Relaxed surfaces of Nb3Si (Pm-3n)

Miller indices refer to the conventional cell with roughly a = 5.1 Å. A slab's termination, or an adsorbate's site, needn't be the most stable one. Unless it was free, the lattice is the bulk crystal's, which may come from another functional.

A (100) slab (18 Nb and 6 Si atoms), relaxed in PBEsol with the first 8 atoms held:
24
Lattice="5.0606 0 0 0 5.0606 0 0 0 28.6967" pbc="T T F"
Nb 0 2.53 12.451
Nb 1.265 0 13.716
Nb 3.795 0 13.716
Si 2.53 2.53 13.716
Nb 0 2.53 14.981
Si 0 0 16.246
Nb 2.53 1.265 16.246
Nb 2.53 3.795 16.246
Nb 0 2.53 7.474
Nb 1.233 0 8.72
Nb 3.828 0 8.72
Si 2.53 2.53 8.715
Nb 0 2.53 9.876
Si 0 0 11.211
Nb 2.53 1.259 11.177
Nb 2.53 3.802 11.177
Nb 0 2.53 17.512
Nb 1.266 0 18.75
Nb 3.795 0 18.75
Si 2.53 2.53 18.728
Nb 0 2.53 20.23
Si 0 0 21.144
Nb 2.53 1.294 21.168
Nb 2.53 3.766 21.168

A (100) slab (36 Nb and 12 Si atoms), relaxed in PBEsol with the first 18 atoms held:
48
Lattice="5.0606 0 0 0 10.1212 0 0 0 29.9618" pbc="T T F"
Nb 2.53 0 12.451
Nb 2.53 5.061 12.451
Nb 0 1.265 13.716
Si 2.53 2.53 13.716
Nb 0 3.795 13.716
Nb 0 6.326 13.716
Si 2.53 7.591 13.716
Nb 0 8.856 13.716
Nb 2.53 0 14.981
Nb 2.53 5.061 14.981
Si 0 0 16.246
Nb 1.265 2.53 16.246
Nb 3.795 2.53 16.246
Si 0 5.061 16.246
Nb 1.265 7.591 16.246
Nb 3.795 7.591 16.246
Nb 2.53 0 17.511
Nb 2.53 5.061 17.511
Nb 2.53 0 7.503
Nb 0 1.234 8.756
Si 2.53 2.481 8.754
Nb 0 3.827 8.755
Nb 0 6.294 8.755
Si 2.53 7.64 8.754
Nb 0 8.887 8.756
Nb 2.53 5.061 9.728
Nb 2.53 0 9.918
Si 0 0 11.233
Nb 1.262 2.565 11.194
Nb 3.799 2.565 11.194
Si 0 5.061 11.21
Nb 1.262 7.557 11.194
Nb 3.799 7.557 11.194
Si 2.53 2.516 18.739
Si 2.53 7.606 18.739
Nb 0 1.251 18.771
Nb 0 3.782 18.768
Nb 0 6.34 18.768
Nb 0 8.87 18.771
Nb 2.53 5.061 20.037
Nb 2.53 0 20.284
Si 0 0 21.179
Nb 1.301 2.574 21.206
Nb 3.76 2.574 21.206
Si 0 5.061 21.215
Nb 1.301 7.547 21.206
Nb 3.76 7.547 21.206
Nb 2.53 5.061 22.488

A (211) slab (30 Nb and 10 Si atoms), relaxed in PBEsol:
40
Lattice="7.1568 0 0 0 8.7652 0 0 0 24.0769" pbc="T T F"
Nb 2.542 3.763 7.61
Nb 4.615 8.145 7.61
Nb 1.856 0.519 7.927
Nb 5.3 4.901 7.927
Si 7.142 2.869 8.114
Si 0.015 7.252 8.114
Nb 4.36 2.234 8.471
Nb 2.797 6.616 8.471
Nb 6.219 0.718 9.444
Nb 0.938 5.1 9.444
Nb 1.818 2.153 9.927
Nb 5.339 6.535 9.927
Si 3.568 4.377 10.032
Si 3.589 8.759 10.032
Nb 6.219 3.696 10.507
Nb 0.938 8.078 10.507
Nb 4.478 2.172 11.491
Nb 2.679 6.555 11.491
Si 0 1.461 12.038
Nb 1.748 3.652 12.038
Si 0 5.843 12.038
Nb 5.409 8.035 12.038
Nb 2.679 0.75 12.586
Nb 4.478 5.132 12.586
Nb 6.219 3.609 13.57
Nb 0.938 7.991 13.57
Si 3.568 2.928 14.045
Si 3.589 7.31 14.045
Nb 5.339 0.769 14.15
Nb 1.818 5.152 14.15
Nb 0.938 2.204 14.633
Nb 6.219 6.587 14.633
Nb 2.797 0.688 15.605
Nb 4.36 5.071 15.605
Si 0.015 0.052 15.963
Si 7.142 4.435 15.963
Nb 5.3 2.403 16.15
Nb 1.856 6.786 16.15
Nb 2.542 3.541 16.467
Nb 4.615 7.924 16.467

A (111) slab (48 Nb and 16 Si atoms), relaxed in PBEsol:
64
Lattice="7.1568 0 0 0 12.3959 0 0 0 26.467" pbc="T T F"
Si 0.015 12.39 7.715
Nb 2.886 0.5 8.221
Nb 5.298 2.265 8.234
Nb 2.54 3.348 8.241
Nb 6.125 9.637 8.247
Nb 6.553 6.696 8.276
Nb 1.631 8.535 8.263
Si 0.001 4.117 9.052
Si 3.579 10.346 9.068
Nb 4.388 4.583 9.547
Nb 4.567 7.712 9.549
Nb 5.332 0.082 9.567
Nb 0.984 1.527 9.588
Nb 1.777 6.303 9.559
Nb 0.831 10.776 9.589
Si 3.58 2.069 10.388
Si 7.154 8.259 10.409
Nb 6.227 2.536 11.023
Nb 1.842 4.143 11.023
Nb 6.228 5.722 11.007
Nb 2.67 8.725 11.025
Nb 5.418 10.328 11.027
Nb 2.657 11.925 11.044
Si 3.58 6.199 11.804
Si 7.154 12.394 11.816
Nb 4.492 0.486 12.497
Nb 1.763 2.063 12.493
Nb 4.484 3.658 12.48
Nb 0.918 6.69 12.489
Nb 5.326 8.255 12.491
Nb 0.909 9.84 12.504
Si 7.153 4.135 13.226
Si 3.582 10.327 13.241
Nb 1.816 0.003 13.974
Nb 6.243 1.58 13.97
Nb 2.67 4.621 13.963
Nb 5.409 6.207 13.976
Nb 2.66 7.772 13.978
Nb 6.251 10.804 13.987
Si 3.581 2.068 14.65
Si 7.155 8.263 14.663
Nb 0.921 2.537 15.423
Nb 5.317 4.134 15.44
Nb 0.909 5.737 15.442
Nb 1.737 10.318 15.444
Nb 4.508 11.926 15.444
Nb 4.507 8.74 15.46
Si 3.581 6.202 16.058
Si 7.155 12.393 16.079
Nb 2.594 0.539 16.879
Nb 5.403 1.984 16.9
Nb 2.747 3.685 16.878
Nb 6.168 6.75 16.918
Nb 1.801 8.159 16.908
Nb 6.348 9.879 16.92
Si 0 4.116 17.399
Si 3.578 10.345 17.415
Nb 0.692 1.566 18.246
Nb 4.61 4.825 18.22
Nb 1.947 5.927 18.204
Nb 4.182 7.766 18.191
Nb 1.039 11.114 18.226
Nb 5.437 12.197 18.233
Si 3.564 2.072 18.751

A (110) slab (18 Nb and 6 Si atoms), relaxed in PBEsol with the first 8 atoms held:
24
Lattice="5.0606 0 0 0 7.1568 0 0 0 24.6206" pbc="T T F"
Si 0 0 10.968
Si 2.53 3.578 10.968
Nb 2.53 0.895 11.863
Nb 0 2.684 11.863
Nb 1.265 5.368 12.758
Nb 3.795 5.368 12.758
Nb 0 0.895 13.652
Nb 2.53 2.684 13.652
Si 0 3.735 7.707
Si 2.53 7.001 7.707
Nb 2.53 4.359 8.23
Nb 0 6.377 8.23
Nb 1.265 1.789 9.149
Nb 3.795 1.789 9.149
Nb 0 4.566 10.145
Nb 2.53 6.169 10.145
Si 0 3.596 14.494
Si 2.53 7.139 14.494
Nb 2.53 4.526 15.558
Nb 0 6.21 15.558
Nb 1.265 1.789 16.188
Nb 3.795 1.789 16.188
Nb 0 4.236 17.062
Nb 2.53 6.5 17.062

A (210) slab (60 Nb and 20 Si atoms), relaxed in PBEsol with the first 30 atoms held:
80
Lattice="5.0606 0 0 0 22.6317 0 0 0 26.0959" pbc="T T F"
Si 0 9.053 11.351
Si 0 20.369 11.351
Nb 0 2.263 11.916
Nb 0 13.579 11.916
Si 2.53 1.132 12.482
Nb 2.53 3.961 12.482
Nb 1.265 6.79 12.482
Nb 3.795 6.79 12.482
Nb 2.53 9.618 12.482
Si 2.53 12.447 12.482
Nb 2.53 15.276 12.482
Nb 1.265 18.105 12.482
Nb 3.795 18.105 12.482
Nb 2.53 20.934 12.482
Nb 0 0 13.048
Nb 0 11.316 13.048
Si 0 4.526 13.614
Si 0 15.842 13.614
Nb 0 9.053 14.18
Nb 0 20.369 14.18
Nb 1.265 2.263 14.745
Nb 3.795 2.263 14.745
Nb 2.53 5.092 14.745
Si 2.53 7.921 14.745
Nb 2.53 10.75 14.745
Nb 1.265 13.579 14.745
Nb 3.795 13.579 14.745
Nb 2.53 16.408 14.745
Si 2.53 19.237 14.745
Nb 2.53 22.066 14.745
Nb 0 0.113 7.539
Nb 2.53 1.631 7.964
Nb 2.53 7.187 8.033
Nb 2.53 18.471 7.994
Si 2.53 21.56 8.049
Nb 1.329 4.496 8.111
Nb 3.732 4.496 8.111
Si 2.53 10.067 8.132
Nb 2.53 12.78 8.069
Nb 1.332 15.79 8.113
Nb 3.728 15.79 8.113
Nb 0 9.302 8.593
Nb 0 20.488 8.61
Si 0 2.221 9.18
Si 0 13.581 9.165
Nb 0 18.096 9.515
Nb 0 6.84 9.562
Nb 2.53 19.777 10.132
Nb 1.266 0.011 10.235
Nb 3.795 0.011 10.235
Nb 2.53 2.82 10.196
Nb 2.53 8.423 10.184
Nb 1.262 11.332 10.205
Nb 3.799 11.332 10.205
Nb 2.53 14.142 10.162
Si 2.53 5.652 10.288
Si 2.53 16.999 10.271
Nb 0 4.529 10.752
Nb 0 15.827 10.78
Nb 0 6.727 15.219
Nb 0 18.064 15.235
Si 0 0.023 15.786
Si 0 11.327 15.778
Nb 0 4.496 16.453
Nb 0 15.829 16.477
Si 2.53 3.398 16.884
Nb 1.26 9.097 16.921
Nb 3.801 9.097 16.921
Si 2.53 14.739 16.867
Nb 1.304 20.36 16.904
Nb 3.756 20.36 16.904
Nb 2.53 0.646 16.988
Nb 2.53 6.343 17.092
Nb 2.53 11.941 17.109
Nb 2.53 17.697 17.077
Nb 0 2.145 17.406
Nb 0 13.411 17.504
Si 0 6.858 17.803
Si 0 18.179 17.831
Nb 0 11.164 18.404

A (221) slab (84 Nb and 28 Si atoms), relaxed in PBEsol:
112
Lattice="11.3159 0 0 -4.5263 13.579 0 0 0 26.5881" pbc="T T F"
Nb 1.795 1.207 7.603
Nb -0.444 8.05 7.555
Si 2.203 8.38 7.686
Nb -1.37 5.389 8.04
Nb -3.654 12.168 8.054
Nb 10.39 0.811 8.303
Nb 8.114 7.596 8.324
Nb 1.185 10.832 8.256
Nb 3.442 4.2 8.363
Si 5.698 5.594 8.492
Si 3.378 12.313 8.488
Nb 1.052 6.038 8.736
Nb -1.227 12.768 8.787
Nb 0.669 2.965 9.041
Nb 4.054 9.702 8.989
Nb -1.592 9.775 9.048
Nb 6.331 2.951 9.076
Si 9.089 3.055 9.285
Si 6.805 9.831 9.291
Nb 3.394 6.767 9.479
Nb 1.13 13.495 9.524
Nb 3.384 2.115 9.81
Nb 7.934 5.543 9.868
Nb 5.648 12.344 9.858
Si 1.145 0.397 10.047
Si -1.106 7.198 10.028
Nb 1.086 8.922 9.972
Nb 7.876 0.776 10.315
Nb 5.653 7.563 10.341
Nb -0.527 4.568 10.739
Nb -2.803 11.348 10.745
Nb 5.073 4.42 10.765
Si 2.285 4.524 10.807
Nb 2.814 11.203 10.786
Si 0.014 11.333 10.827
Nb 10.203 1.477 11.163
Nb 7.949 8.268 11.166
Nb 3.436 0.196 11.591
Si 5.663 1.872 11.627
Nb 7.878 3.606 11.619
Nb 1.166 6.969 11.604
Si 3.412 8.662 11.615
Nb 5.626 10.399 11.613
Nb 1.144 2.298 12.017
Nb -1.132 9.089 12.038
Nb 3.994 6.066 12.42
Nb 1.717 12.853 12.409
Nb -1.713 6.012 12.479
Si 6.793 6.035 12.461
Nb -3.987 12.804 12.469
Si 4.514 12.826 12.458
Nb 3.405 2.996 12.871
Nb 1.147 9.8 12.883
Nb 7.938 1.68 13.26
Si -1.132 3.395 13.294
Nb 1.115 5.11 13.328
Nb 5.679 8.476 13.266
Si -3.395 10.184 13.294
Nb -1.153 11.893 13.322
Nb 5.647 3.794 13.717
Nb 3.38 10.568 13.705
Si 2.26 0.754 14.127
Nb 10.766 0.778 14.109
Si 0.012 7.543 14.131
Nb 8.513 7.564 14.119
Nb 5.059 0.724 14.168
Nb 2.809 7.516 14.179
Nb 7.909 4.492 14.571
Nb 5.658 11.28 14.55
Nb 1.175 3.183 14.969
Si 3.39 4.918 14.961
Nb 5.617 6.593 14.997
Nb -1.099 9.97 14.975
Si 1.115 11.707 14.973
Nb 3.36 13.399 14.984
Nb -1.151 5.312 15.425
Nb -3.423 12.101 15.422
Nb 9.58 2.222 15.849
Si 6.768 2.265 15.781
Nb 3.98 2.369 15.823
Si 4.512 9.035 15.762
Nb 7.33 9.02 15.843
Nb 1.713 9.166 15.802
Nb -1.126 12.806 16.247
Nb 1.177 6.013 16.273
Si 7.908 6.393 16.541
Nb 3.44 11.447 16.616
Si 5.633 13.171 16.56
Nb 1.119 1.247 16.72
Nb -1.122 8.024 16.73
Nb 5.669 4.674 16.778
Nb 5.658 0.022 17.109
Nb 3.397 6.874 17.064
Si -0.037 3.735 17.303
Si -2.279 10.537 17.297
Nb 2.722 3.839 17.512
Nb 8.383 3.824 17.548
Nb 6.118 10.594 17.54
Nb 0.472 10.667 17.599
Nb 5.753 7.601 17.801
Nb 8 0.752 17.852
Si 3.355 1.195 18.096
Si 1.148 8.056 18.1
Nb 5.611 2.59 18.225
Nb -1.337 5.978 18.285
Nb 3.341 9.537 18.332
Nb -3.587 12.773 18.264
Nb 10.422 1.4 18.548
Nb 8.181 8.201 18.535
Si 2.324 11.989 18.902
Nb 7.258 5.583 18.985
Nb 4.971 12.318 19.034

A (321) slab (48 Nb and 16 Si atoms), relaxed in PBEsol with the first 24 atoms held:
64
Lattice="8.7652 0 0 2.9217 10.9322 0 0 0 25.6" pbc="T T F"
Nb 8.035 4.88 11.109
Nb 6.574 7.613 11.109
Nb 2.191 1.171 11.448
Nb 3.652 6.637 11.448
Si 4.383 9.37 11.448
Si 8.765 9.37 11.448
Nb 8.035 0.195 11.786
Nb 6.574 2.928 11.786
Nb 5.113 0.976 12.462
Nb 3.652 3.709 12.462
Nb 0.73 2.733 12.8
Si 1.461 5.466 12.8
Si 5.843 5.466 12.8
Nb 2.191 8.199 12.8
Nb 8.035 7.223 13.138
Nb 6.574 9.956 13.138
Nb 5.113 8.004 13.814
Nb 3.652 10.737 13.814
Si 2.922 1.562 14.153
Si 7.304 1.562 14.153
Nb 8.035 4.295 14.153
Nb 9.496 9.761 14.153
Nb 5.113 3.319 14.491
Nb 3.652 6.052 14.491
Nb 8.14 1.807 7.597
Si 5.926 10.145 7.726
Si 10.06 10.291 7.672
Nb 4.955 1.01 7.766
Nb 3.729 3.804 7.989
Nb 9.286 4.449 8.435
Nb 2.24 1.813 8.479
Nb 8.094 8.874 8.685
Nb 6.622 3.401 8.773
Si 2.884 6.235 8.933
Si 7.227 6.262 8.921
Nb 5.005 8.018 9.009
Nb 3.655 10.758 9.07
Nb 10.952 8.772 9.736
Nb 6.513 0.664 9.809
Nb 5.105 5.037 10.058
Si 4.366 2.337 10.164
Si 8.764 2.336 10.158
Nb 6.655 10.521 10.177
Nb 2.156 4.066 10.366
Nb 9.466 6.843 10.401
Nb 2.21 4.066 15.186
Nb 9.556 6.836 15.204
Si 2.943 8.593 15.408
Si 7.315 8.578 15.406
Nb 6.587 5.863 15.53
Nb 5.047 0.422 15.601
Nb 0.682 2.116 15.781
Nb 5.145 10.307 15.953
Nb 7.982 0.134 16.402
Nb 6.684 2.945 16.497
Nb 3.564 2.162 16.711
Si 4.445 4.728 16.684
Si 8.816 4.706 16.673
Nb 5.107 7.547 16.802
Nb 9.528 8.998 17.056
Nb 2.425 6.573 17.21
Nb 7.917 7.114 17.63
Nb 6.908 9.734 17.736
Nb 3.516 9.094 17.948

A (310) slab (84 Nb and 28 Si atoms), relaxed in PBEsol:
112
Lattice="5.0606 0 0 0 32.0061 0 0 0 25.9821" pbc="T T F"
Nb 1.31 29.522 7.662
Nb 3.751 29.522 7.662
Nb 2.53 16.57 7.825
Nb 2.53 0.153 7.867
Nb 0 4.465 7.962
Nb 0 20.568 7.96
Si 2.53 3.236 8.305
Si 2.53 19.28 8.264
Si 0 11.021 8.414
Si 0 27.194 8.428
Nb 2.53 5.918 8.571
Nb 0 18.117 8.625
Nb 2.53 21.991 8.585
Nb 0 2.086 8.703
Nb 1.303 8.757 9.08
Nb 3.758 8.757 9.08
Nb 1.307 24.814 9.118
Nb 3.753 24.814 9.118
Nb 2.53 11.401 9.217
Nb 2.53 27.519 9.301
Nb 0 31.592 9.314
Nb 0 15.735 9.429
Si 2.53 14.451 9.776
Si 0 6.341 9.877
Si 0 22.407 9.894
Si 2.53 30.374 9.917
Nb 2.53 1.18 10.121
Nb 0 13.181 10.052
Nb 2.53 17.253 10.119
Nb 0 29.181 10.288
Nb 1.265 4 10.605
Nb 3.795 4 10.605
Nb 1.26 20.048 10.581
Nb 3.8 20.048 10.581
Nb 2.53 6.786 10.96
Nb 0 10.81 11.011
Nb 2.53 22.807 10.979
Nb 0 26.806 11.098
Si 0 1.589 11.409
Si 2.53 9.607 11.391
Si 0 17.646 11.386
Si 2.53 25.598 11.471
Nb 2.53 12.376 11.653
Nb 0 8.386 11.773
Nb 0 24.399 11.813
Nb 2.53 28.375 11.895
Nb 1.264 15.205 12.11
Nb 3.796 15.205 12.11
Nb 1.261 31.184 12.236
Nb 3.799 31.184 12.236
Nb 2.53 2.03 12.574
Nb 0 5.99 12.607
Nb 2.53 18.02 12.556
Nb 0 21.994 12.621
Si 0 12.827 12.906
Si 2.53 4.801 12.991
Si 2.53 20.804 12.991
Si 0 28.781 13.076
Nb 0 3.612 13.375
Nb 2.53 7.571 13.408
Nb 0 19.613 13.361
Nb 2.53 23.588 13.426
Nb 1.261 10.424 13.746
Nb 3.799 10.424 13.746
Nb 1.264 26.403 13.872
Nb 3.796 26.403 13.872
Nb 2.53 13.233 14.088
Nb 0 1.215 14.21
Nb 0 17.209 14.169
Nb 2.53 29.231 14.329
Si 2.53 16.01 14.511
Si 0 8.013 14.574
Si 0 23.962 14.596
Si 2.53 32.001 14.591
Nb 0 14.802 14.884
Nb 2.53 2.816 15.022
Nb 2.53 18.801 15.004
Nb 0 30.798 14.972
Nb 1.265 5.602 15.377
Nb 3.795 5.602 15.377
Nb 1.26 21.559 15.401
Nb 3.8 21.559 15.401
Nb 0 12.427 15.694
Nb 2.53 8.421 15.861
Nb 2.53 24.355 15.863
Nb 0 28.427 15.93
Si 0 3.261 16.106
Si 2.53 11.234 16.065
Si 0 19.201 16.088
Si 2.53 27.156 16.206
Nb 0 25.873 16.554
Nb 0 10.015 16.668
Nb 2.53 14.088 16.681
Nb 2.53 30.207 16.765
Nb 1.303 0.845 16.902
Nb 3.758 0.845 16.902
Nb 1.307 16.794 16.865
Nb 3.753 16.794 16.865
Nb 0 7.515 17.279
Nb 2.53 3.684 17.411
Nb 2.53 19.616 17.398
Nb 0 23.491 17.357
Si 0 14.414 17.555
Si 0 30.586 17.568
Si 2.53 6.366 17.678
Si 2.53 22.328 17.718
Nb 0 5.137 18.02
Nb 0 21.04 18.022
Nb 2.53 9.449 18.115
Nb 2.53 25.038 18.158
Nb 1.31 12.086 18.321
Nb 3.751 12.086 18.321
